Relaxed structures: Be3InPAs2

In Be3InPAs2, every As atom was replaced by Sb or Bi. Each began in the structure of Be3InPAs2, and the atoms and the lattice relaxed within its symmetry.

Be3InPAs2 (P-6m2), unstable to distortion according to a learned potential, relaxed in r2SCAN (VASP):
{"group": "P-6m2", "cell": {"a": 3.659, "c": 10.311}, "sites": [["As", "2h", "1/3", "2/3", 0.2018], ["Be", "1d", "1/3", "2/3", 0.5], ["Be", "2i", "2/3", "1/3", 0.2903], ["In", "1a", 0, 0, 0], ["P", "1f", "2/3", "1/3", 0.5]]}

Be3InPSb2 (P-6m2), unstable to distortion according to a learned potential, relaxed in PBE (Quantum ESPRESSO):
{"group": "P-6m2", "cell": {"a": 3.8, "c": 11.208}, "sites": [["Be", "1d", "1/3", "2/3", 0.5], ["Be", "2i", "2/3", "1/3", 0.3106], ["In", "1a", 0, 0, 0], ["P", "1f", "2/3", "1/3", 0.5], ["Sb", "2h", "1/3", "2/3", 0.208]]}

Be3InPBi2 (P-6m2), unstable to distortion according to a learned potential, relaxed in PBE (Quantum ESPRESSO):
{"group": "P-6m2", "cell": {"a": 3.688, "c": 13.167}, "sites": [["Be", "1d", "1/3", "2/3", 0.5], ["Be", "2i", "2/3", "1/3", 0.3422], ["Bi", "2h", "1/3", "2/3", 0.2265], ["In", "1a", 0, 0, 0], ["P", "1f", "2/3", "1/3", 0.5]]}

Be3InPSb2 (P-6m2), held on the lattice of Be3InPAs2, relaxed in r2SCAN (VASP):
{"group": "P-6m2", "cell": {"a": 3.659, "c": 10.311}, "sites": [["Be", "1d", "1/3", "2/3", 0.5], ["Be", "2i", "2/3", "1/3", 0.3053], ["In", "1a", 0, 0, 0], ["P", "1f", "2/3", "1/3", 0.5], ["Sb", "2h", "1/3", "2/3", 0.2013]]}

Be3InPSb2 (P-6m2), held on the lattice of Be3InPAs2, relaxed in PBE (Quantum ESPRESSO):
{"group": "P-6m2", "cell": {"a": 3.66, "c": 10.446}, "sites": [["Be", "1d", "1/3", "2/3", 0.5], ["Be", "2i", "2/3", "1/3", 0.3069], ["In", "1a", 0, 0, 0], ["P", "1f", "2/3", "1/3", 0.5], ["Sb", "2h", "1/3", "2/3", 0.2038]]}
